Relaxed structures: F-43m GaSb(110) on Pnma La2TiO5(001)

3 cells of GaSb(110) on 2 of La2TiO5(001), with [1-1-2] along [010]; the film is strained by +4.8% and +3.9% in the plane and −2.1% along its normal. The learned potential PET-MAD placed the film on the substrate, for up to three pairs of terminations. DFT then relaxed up to 6 Å on each side of the interface, with the rest of the substrate held and the rest of the film rigid, and the same atoms of each slab alone.

The interface (33 Ga, 32 La, 80 O, 33 Sb and 16 Ti atoms), relaxed in r2SCAN+rVV10:
194
Lattice="7.8388 0 0 0 10.9959 0 0 0 60.48" pbc="T T F"
O 2.942 2.511 7.762
O 6.861 2.511 7.762
La 0.976 3.834 7.987
La 4.895 3.834 7.987
O 2.947 8.784 8.33
O 6.867 8.784 8.33
O 2.945 5.235 8.626
O 6.864 5.235 8.626
Ti 0.974 8.959 8.757
Ti 4.893 8.959 8.757
O 0.979 10.551 9.464
O 4.898 10.551 9.464
La 2.939 1.129 9.667
La 6.858 1.129 9.667
O 0.978 2.503 9.893
O 4.897 2.503 9.893
O 0.983 7.912 10.192
O 4.902 7.912 10.192
La 2.944 6.413 10.494
La 6.863 6.413 10.494
O 0.984 5.174 11.28
O 4.904 5.174 11.28
O 2.937 2.94 11.58
O 6.856 2.94 11.58
Ti 0.994 3.421 11.564
Ti 4.913 3.421 11.564
O 2.939 10.926 11.831
O 6.859 10.926 11.831
La 0.98 9.537 12.254
La 4.899 9.537 12.254
O 2.94 8.006 12.569
O 6.86 8.006 12.569
O 0.98 3.003 13.352
O 4.899 3.003 13.352
La 2.939 1.494 13.658
La 6.859 1.494 13.658
O 0.98 0.092 14.125
O 4.899 0.092 14.125
Ti 2.939 7.625 14.417
Ti 6.859 7.625 14.417
O 0.98 8.112 14.379
O 4.899 8.112 14.379
O 2.939 5.906 14.896
O 6.859 5.906 14.896
La 0.98 4.445 15.403
La 4.899 4.445 15.403
O 2.939 3.089 15.566
O 6.859 3.089 15.566
O 2.939 8.587 16.047
O 6.859 8.587 16.047
La 0.98 9.943 16.209
La 4.899 9.943 16.209
O 2.939 0.408 16.717
O 6.859 0.408 16.717
Ti 2.939 2.127 17.196
Ti 6.859 2.127 17.196
O 0.98 2.614 17.234
O 4.899 2.614 17.234
O 0.98 5.59 17.487
O 4.899 5.59 17.487
La 2.939 6.992 17.955
La 6.859 6.992 17.955
O 0.98 8.501 18.26
O 4.899 8.501 18.26
O 2.939 2.495 19.041
O 6.859 2.495 19.041
La 0.98 4.004 19.347
La 4.899 4.004 19.347
O 2.939 5.406 19.814
O 6.859 5.406 19.814
O 2.939 8.382 20.068
O 6.859 8.382 20.068
Ti 0.98 8.868 20.106
Ti 4.899 8.868 20.106
O 0.98 10.588 20.585
O 4.899 10.588 20.585
La 2.939 1.053 21.093
La 6.859 1.053 21.093
O 0.98 2.409 21.255
O 4.899 2.409 21.255
O 0.98 7.906 21.736
O 4.899 7.906 21.736
La 2.939 6.551 21.898
La 6.859 6.551 21.898
O 0.98 5.09 22.406
O 4.899 5.09 22.406
O 2.939 2.884 22.923
O 6.859 2.884 22.923
Ti 0.98 3.371 22.885
Ti 4.899 3.371 22.885
O 2.939 10.904 23.176
O 6.859 10.904 23.176
La 0.98 9.502 23.644
La 4.899 9.502 23.644
O 2.939 7.993 23.949
O 6.859 7.993 23.949
O 0.979 3.006 24.729
O 4.901 2.994 24.754
La 2.935 1.472 25.079
La 6.864 1.468 25.071
O 0.987 0.04 25.479
O 4.879 0.084 25.452
Ti 2.975 7.611 25.766
Ti 6.854 7.639 25.771
O 0.979 8.031 25.765
O 4.899 8.183 25.753
O 3.038 5.869 26.056
O 6.787 5.936 26.264
La 1.004 4.651 26.618
La 4.881 4.333 26.881
O 2.792 3.167 27.104
O 7.011 3.168 27.074
O 6.866 8.576 27.436
O 2.932 8.525 27.466
O 6.808 0.446 27.591
La 0.979 9.975 27.605
La 4.878 9.959 27.556
O 2.924 0.426 27.716
Ti 6.774 1.982 28.476
O 4.955 2.386 28.536
Ti 2.718 1.986 28.552
O 1.026 5.84 28.631
O 4.877 5.904 28.574
O 0.922 2.004 28.881
La 6.83 6.905 29.073
La 2.974 7.007 29.304
O 1.04 8.596 29.763
O 5.037 8.583 29.781
Sb 6.014 0.989 31.244
Ga 3.362 1.676 31.158
Sb 3.338 4.423 31.403
Ga 5.635 9.355 31.352
Sb 0.498 8.299 31.68
Ga 1.068 5.555 31.991
Sb 2.062 0.966 33.421
Ga 7.283 1.694 33.442
Sb 7.081 4.448 33.493
Ga 4.548 5.496 33.485
Sb 4.55 8.224 33.509
Ga 2.091 9.306 33.625
Sb 5.911 0.901 35.589
Ga 3.331 1.828 35.584
Sb 3.28 4.558 35.618
Ga 0.695 5.471 35.566
Sb 0.642 8.207 35.586
Ga 5.92 9.19 35.599
Sb 1.97 0.9 37.705
Ga 7.235 1.839 37.705
Sb 7.196 4.565 37.705
Ga 4.622 5.504 37.705
Sb 4.583 8.23 37.705
Ga 2.009 9.169 37.705
Sb 5.889 0.9 39.821
Ga 3.315 1.839 39.821
Sb 3.276 4.565 39.821
Ga 0.702 5.504 39.821
Sb 0.663 8.23 39.821
Ga 5.928 9.169 39.821
Sb 1.97 0.9 41.937
Ga 7.235 1.839 41.937
Sb 7.196 4.565 41.937
Ga 4.622 5.504 41.937
Sb 4.583 8.23 41.937
Ga 2.009 9.169 41.937
Sb 5.889 0.9 44.053
Ga 3.315 1.839 44.053
Sb 3.276 4.565 44.053
Ga 0.702 5.504 44.053
Sb 0.663 8.23 44.053
Ga 5.928 9.169 44.053
Sb 1.97 0.9 46.169
Ga 7.235 1.839 46.169
Sb 7.196 4.565 46.169
Ga 4.622 5.504 46.169
Sb 4.583 8.23 46.169
Ga 2.009 9.169 46.169
Sb 5.901 0.907 48.29
Ga 3.322 1.84 48.288
Sb 3.288 4.572 48.29
Ga 0.709 5.505 48.288
Sb 0.676 8.238 48.29
Ga 5.935 9.17 48.288
Sb 1.94 0.876 50.391
Sb 7.165 4.541 50.391
Sb 4.552 8.207 50.391
Ga 7.217 1.821 50.462
Ga 4.604 5.487 50.462
Ga 1.991 9.152 50.462
Ga 3.669 2.104 51.963
Ga 1.056 5.769 51.963
Ga 6.282 9.434 51.963
Sb 6.008 1.002 52.702
Sb 3.396 4.667 52.702
Sb 0.783 8.333 52.702

The strained slab of F-43m GaSb(110) alone (33 Ga and 33 Sb atoms), relaxed in r2SCAN+rVV10:
66
Lattice="7.8388 0 0 0 10.9959 0 0 0 34.56" pbc="T T F"
Sb 5.979 1.006 6.534
Sb 3.365 4.67 6.535
Sb 0.751 8.335 6.536
Ga 3.651 2.113 7.271
Ga 1.038 5.778 7.272
Ga 6.263 9.445 7.272
Sb 1.905 0.897 8.83
Ga 7.181 1.844 8.77
Sb 7.13 4.563 8.83
Ga 4.568 5.51 8.771
Sb 4.517 8.228 8.83
Ga 1.955 9.174 8.771
Sb 5.878 0.933 10.925
Ga 3.292 1.865 10.934
Sb 3.265 4.598 10.925
Ga 0.679 5.531 10.934
Sb 0.651 8.263 10.926
Ga 5.904 9.196 10.934
Sb 1.94 0.931 13.049
Ga 7.205 1.87 13.049
Sb 7.166 4.596 13.049
Ga 4.592 5.535 13.049
Sb 4.553 8.262 13.049
Ga 1.98 9.2 13.049
Sb 5.86 0.931 15.165
Ga 3.286 1.87 15.165
Sb 3.247 4.596 15.165
Ga 0.673 5.535 15.165
Sb 0.634 8.262 15.165
Ga 5.899 9.2 15.165
Sb 1.94 0.931 17.281
Ga 7.205 1.87 17.281
Sb 7.166 4.596 17.281
Ga 4.592 5.535 17.281
Sb 4.553 8.262 17.281
Ga 1.98 9.2 17.281
Sb 5.86 0.931 19.397
Ga 3.286 1.87 19.397
Sb 3.247 4.596 19.397
Ga 0.673 5.535 19.397
Sb 0.634 8.262 19.397
Ga 5.899 9.2 19.397
Sb 1.94 0.931 21.513
Ga 7.205 1.87 21.513
Sb 7.166 4.596 21.513
Ga 4.592 5.535 21.513
Sb 4.553 8.262 21.513
Ga 1.98 9.2 21.513
Sb 5.872 0.938 23.634
Ga 3.292 1.871 23.632
Sb 3.259 4.604 23.634
Ga 0.679 5.536 23.632
Sb 0.646 8.269 23.634
Ga 5.905 9.201 23.632
Sb 1.91 0.907 25.735
Sb 7.136 4.573 25.735
Sb 4.523 8.238 25.735
Ga 7.188 1.853 25.806
Ga 4.575 5.518 25.806
Ga 1.962 9.183 25.806
Ga 3.639 2.135 27.307
Ga 1.026 5.8 27.307
Ga 6.252 9.465 27.307
Sb 5.979 1.033 28.046
Sb 3.366 4.699 28.046
Sb 0.753 8.364 28.046

The interface (33 Ga, 32 La, 80 O, 33 Sb and 16 Ti atoms), relaxed in r2SCAN+rVV10:
194
Lattice="7.8388 0 0 0 10.9959 0 0 0 61.44" pbc="T T F"
La 2.939 7.465 6.571
La 6.859 7.465 6.571
O 0.976 6.422 6.911
O 4.895 6.422 6.911
O 0.981 9.132 7.073
O 4.9 9.132 7.073
O 2.94 8.225 8.801
O 6.86 8.225 8.801
Ti 0.977 8.872 8.838
Ti 4.897 8.872 8.838
O 0.979 10.458 9.665
O 4.899 10.458 9.665
La 2.939 1.049 9.878
La 6.858 1.049 9.878
O 0.979 2.314 9.987
O 4.898 2.314 9.987
O 0.981 7.804 10.518
O 4.9 7.804 10.518
La 2.941 6.545 10.694
La 6.86 6.545 10.694
O 0.983 5.094 11.25
O 4.902 5.094 11.25
O 2.938 2.851 11.621
O 6.858 2.851 11.621
Ti 0.985 3.352 11.552
Ti 4.905 3.352 11.552
O 2.939 10.923 11.879
O 6.858 10.923 11.879
La 0.98 9.512 12.275
La 4.899 9.512 12.275
O 2.939 7.957 12.616
O 6.859 7.957 12.616
O 0.98 3.003 13.412
O 4.899 3.003 13.412
La 2.939 1.494 13.717
La 6.859 1.494 13.717
O 0.98 0.092 14.185
O 4.899 0.092 14.185
O 0.98 8.112 14.438
O 4.899 8.112 14.438
Ti 2.939 7.625 14.476
Ti 6.859 7.625 14.476
O 2.939 5.906 14.955
O 6.859 5.906 14.955
La 0.98 4.445 15.463
La 4.899 4.445 15.463
O 2.939 3.089 15.625
O 6.859 3.089 15.625
O 2.939 8.587 16.106
O 6.859 8.587 16.106
La 0.98 9.943 16.269
La 4.899 9.943 16.269
O 2.939 0.408 16.776
O 6.859 0.408 16.776
Ti 2.939 2.127 17.255
Ti 6.859 2.127 17.255
O 0.98 2.614 17.294
O 4.899 2.614 17.294
O 0.98 5.59 17.547
O 4.899 5.59 17.547
La 2.939 6.992 18.014
La 6.859 6.992 18.014
O 0.98 8.501 18.32
O 4.899 8.501 18.32
O 2.939 2.495 19.101
O 6.859 2.495 19.101
La 0.98 4.004 19.406
La 4.899 4.004 19.406
O 2.939 5.406 19.874
O 6.859 5.406 19.874
O 2.939 8.382 20.127
O 6.859 8.382 20.127
Ti 0.98 8.868 20.165
Ti 4.899 8.868 20.165
O 0.98 10.588 20.644
O 4.899 10.588 20.644
La 2.939 1.053 21.152
La 6.859 1.053 21.152
O 0.98 2.409 21.314
O 4.899 2.409 21.314
O 0.98 7.906 21.795
O 4.899 7.906 21.795
La 2.939 6.551 21.958
La 6.859 6.551 21.958
O 0.98 5.09 22.465
O 4.899 5.09 22.465
Ti 0.98 3.371 22.944
Ti 4.899 3.371 22.944
O 2.939 2.884 22.983
O 6.859 2.884 22.983
O 2.939 10.904 23.236
O 6.859 10.904 23.236
La 0.98 9.502 23.703
La 4.899 9.502 23.703
O 2.939 7.993 24.009
O 6.859 7.993 24.009
O 0.983 3.028 24.8
O 4.903 3.027 24.799
La 2.942 1.48 25.134
La 6.86 1.479 25.136
O 0.981 0.086 25.539
O 4.898 0.08 25.53
O 0.98 8.145 25.818
O 4.899 8.132 25.824
Ti 2.941 7.671 25.885
Ti 6.867 7.672 25.884
O 2.942 5.934 26.272
O 6.875 5.934 26.272
La 0.99 4.463 26.687
La 4.914 4.477 26.672
O 2.954 3.236 26.88
O 6.877 3.229 26.883
O 2.933 8.721 27.446
O 6.863 8.726 27.44
La 4.897 9.976 27.547
La 0.978 9.987 27.552
O 2.952 0.593 27.768
O 6.829 0.598 27.761
Ti 2.963 2.217 28.536
Ti 6.806 2.213 28.544
O 4.927 2.913 28.63
O 0.998 2.863 28.667
O 3.026 2.033 30.301
O 6.834 1.977 30.321
La 0.979 2.973 31.229
La 4.927 2.977 31.504
O 2.952 4.099 32.132
O 6.894 4.139 32.082
Sb 7.569 7.721 33.281
Ga 2.047 1.026 33.447
Sb 4.767 0.331 33.506
Ga 7.451 5.05 33.645
Sb 2.179 3.871 34.042
Ga 5.259 8.786 33.999
Ga 0.845 8.568 35.596
Sb 0.847 0.265 35.717
Ga 6.125 1.179 35.661
Sb 6.146 3.937 35.702
Sb 3.489 7.715 35.66
Ga 3.704 5.05 35.825
Sb 4.801 0.33 37.807
Ga 2.223 1.221 37.783
Sb 2.21 3.967 37.788
Ga 7.476 4.912 37.802
Sb 7.439 7.627 37.77
Ga 4.867 8.615 37.801
Sb 0.896 0.309 39.905
Ga 6.161 1.247 39.906
Sb 6.122 3.974 39.905
Ga 3.548 4.913 39.906
Sb 3.509 7.639 39.905
Ga 0.935 8.578 39.906
Sb 4.815 0.309 42.021
Ga 2.241 1.247 42.021
Sb 2.202 3.974 42.021
Ga 7.467 4.913 42.021
Sb 7.428 7.639 42.021
Ga 4.854 8.578 42.021
Sb 0.896 0.309 44.137
Ga 6.161 1.247 44.137
Sb 6.122 3.974 44.137
Ga 3.548 4.913 44.137
Sb 3.509 7.639 44.137
Ga 0.935 8.578 44.137
Sb 4.815 0.309 46.253
Ga 2.241 1.247 46.253
Sb 2.202 3.974 46.253
Ga 7.467 4.913 46.253
Sb 7.428 7.639 46.253
Ga 4.854 8.578 46.253
Sb 0.896 0.309 48.369
Ga 6.161 1.247 48.369
Sb 6.122 3.974 48.369
Ga 3.548 4.913 48.369
Sb 3.509 7.639 48.369
Ga 0.935 8.578 48.369
Sb 4.828 0.316 50.491
Ga 2.248 1.248 50.488
Sb 2.215 3.981 50.491
Ga 7.474 4.914 50.488
Sb 7.441 7.646 50.491
Ga 4.861 8.579 50.488
Sb 0.866 0.285 52.591
Sb 6.091 3.95 52.591
Sb 3.478 7.615 52.591
Ga 6.143 1.23 52.662
Ga 3.53 4.896 52.662
Ga 0.917 8.561 52.662
Ga 2.595 1.512 54.163
Ga 7.821 5.178 54.163
Ga 5.208 8.843 54.163
Sb 4.935 0.411 54.902
Sb 2.322 4.076 54.902
Sb 7.548 7.741 54.902

The interface (33 Ga, 32 La, 80 O, 33 Sb and 16 Ti atoms), relaxed in r2SCAN+rVV10:
194
Lattice="7.8388 0 0 0 10.9959 0 0 0 61.44" pbc="T T F"
La 2.944 6.976 6.781
La 6.864 6.976 6.781
O 0.983 8.088 6.869
O 4.902 8.088 6.869
O 2.899 5.631 8.353
O 6.819 5.631 8.353
O 2.946 8.518 8.562
O 6.866 8.518 8.562
Ti 0.978 8.883 8.687
Ti 4.897 8.883 8.687
O 0.981 10.592 9.121
O 4.901 10.592 9.121
La 2.938 1.161 9.71
La 6.858 1.161 9.71
O 0.978 2.38 9.888
O 4.898 2.38 9.888
O 0.983 7.931 10.261
O 4.902 7.931 10.261
La 2.94 6.422 10.477
La 6.859 6.422 10.477
O 0.98 5.184 11.258
O 4.899 5.184 11.258
O 2.939 2.945 11.501
O 6.858 2.945 11.501
Ti 0.984 3.417 11.453
Ti 4.904 3.417 11.453
O 2.939 10.953 11.68
O 6.858 10.953 11.68
La 0.98 9.495 12.188
La 4.899 9.495 12.188
O 2.94 8.036 12.511
O 6.859 8.036 12.511
O 0.98 3.003 13.277
O 4.899 3.003 13.277
La 2.939 1.494 13.582
La 6.859 1.494 13.582
O 0.98 0.092 14.05
O 4.899 0.092 14.05
Ti 2.939 7.625 14.341
Ti 6.859 7.625 14.341
O 0.98 8.112 14.303
O 4.899 8.112 14.303
O 2.939 5.906 14.82
O 6.859 5.906 14.82
La 0.98 4.445 15.328
La 4.899 4.445 15.328
O 2.939 3.089 15.49
O 6.859 3.089 15.49
O 2.939 8.587 15.971
O 6.859 8.587 15.971
La 0.98 9.943 16.134
La 4.899 9.943 16.134
O 2.939 0.408 16.641
O 6.859 0.408 16.641
Ti 2.939 2.127 17.12
Ti 6.859 2.127 17.12
O 0.98 2.614 17.158
O 4.899 2.614 17.158
O 0.98 5.59 17.412
O 4.899 5.59 17.412
La 2.939 6.992 17.879
La 6.859 6.992 17.879
O 0.98 8.501 18.185
O 4.899 8.501 18.185
O 2.939 2.495 18.965
O 6.859 2.495 18.965
La 0.98 4.004 19.271
La 4.899 4.004 19.271
O 2.939 5.406 19.739
O 6.859 5.406 19.739
O 2.939 8.382 19.992
O 6.859 8.382 19.992
Ti 0.98 8.868 20.03
Ti 4.899 8.868 20.03
O 0.98 10.588 20.509
O 4.899 10.588 20.509
La 2.939 1.053 21.017
La 6.859 1.053 21.017
O 0.98 2.409 21.179
O 4.899 2.409 21.179
O 0.98 7.906 21.66
O 4.899 7.906 21.66
La 2.939 6.551 21.823
La 6.859 6.551 21.823
O 0.98 5.09 22.33
O 4.899 5.09 22.33
O 2.939 2.884 22.847
O 6.859 2.884 22.847
Ti 0.98 3.371 22.809
Ti 4.899 3.371 22.809
O 2.939 10.904 23.101
O 6.859 10.904 23.101
La 0.98 9.502 23.568
La 4.899 9.502 23.568
O 2.939 7.993 23.873
O 6.859 7.993 23.873
O 0.979 2.978 24.65
O 4.899 2.978 24.65
La 2.94 1.515 24.953
La 6.858 1.515 24.956
O 0.981 0.073 25.454
O 4.897 0.071 25.458
Ti 2.941 7.582 25.71
Ti 6.858 7.583 25.709
O 0.979 8.062 25.656
O 4.897 8.06 25.657
O 6.856 5.814 25.943
O 2.937 5.816 25.951
La 0.972 4.538 26.682
La 4.899 4.542 26.69
O 2.941 3.049 26.912
O 6.859 3.041 26.918
O 2.94 8.624 27.281
O 6.857 8.627 27.277
La 0.98 9.869 27.409
La 4.895 9.87 27.415
O 2.931 0.372 28.114
O 6.863 0.364 28.094
Ti 2.914 2.109 28.5
Ti 6.843 2.088 28.506
O 4.909 2.446 28.604
O 0.976 2.466 28.602
O 0.941 5.368 28.803
O 4.907 5.352 28.815
O 2.933 2.896 30.296
O 6.862 2.795 30.36
La 4.909 4.028 30.388
La 0.957 4.065 30.387
Sb 1.434 1.575 33.092
Sb 4.056 8.956 33.08
Sb 6.662 5.3 33.24
Ga 6.929 2.666 33.771
Ga 4.308 6.435 33.878
Ga 1.725 10.031 33.851
Ga 2.614 2.418 35.335
Ga 5.236 9.791 35.341
Sb 5.184 1.507 35.389
Sb 2.59 5.152 35.408
Ga 0.059 6.154 35.437
Sb 7.807 8.854 35.422
Sb 1.329 1.549 37.51
Ga 6.578 2.463 37.499
Sb 6.554 5.195 37.524
Ga 3.979 6.144 37.513
Sb 3.946 8.875 37.501
Ga 1.363 9.818 37.519
Sb 5.244 1.539 39.626
Ga 2.67 2.477 39.626
Sb 2.631 5.204 39.626
Ga 0.057 6.143 39.626
Sb 0.018 8.869 39.626
Ga 5.283 9.808 39.626
Sb 1.325 1.539 41.742
Ga 6.59 2.477 41.742
Sb 6.551 5.204 41.742
Ga 3.977 6.143 41.742
Sb 3.938 8.869 41.742
Ga 1.364 9.808 41.742
Sb 5.244 1.539 43.858
Ga 2.67 2.477 43.858
Sb 2.631 5.204 43.858
Ga 0.057 6.143 43.858
Sb 0.018 8.869 43.858
Ga 5.283 9.808 43.858
Sb 1.325 1.539 45.973
Ga 6.59 2.477 45.974
Sb 6.551 5.204 45.973
Ga 3.977 6.143 45.974
Sb 3.938 8.869 45.973
Ga 1.364 9.808 45.974
Sb 5.244 1.539 48.089
Ga 2.67 2.477 48.09
Sb 2.631 5.204 48.089
Ga 0.057 6.143 48.09
Sb 0.018 8.869 48.089
Ga 5.283 9.808 48.09
Sb 1.337 1.546 50.211
Ga 6.596 2.479 50.209
Sb 6.563 5.211 50.211
Ga 3.983 6.144 50.209
Sb 3.95 8.877 50.211
Ga 1.37 9.809 50.209
Sb 5.214 1.515 52.312
Sb 2.601 5.18 52.312
Sb 7.827 8.845 52.312
Ga 2.652 2.46 52.383
Ga 0.04 6.126 52.383
Ga 5.265 9.791 52.383
Ga 6.943 2.743 53.884
Ga 4.33 6.408 53.884
Ga 1.717 10.073 53.884
Sb 1.444 1.641 54.623
Sb 6.67 5.306 54.623
Sb 4.057 8.971 54.623
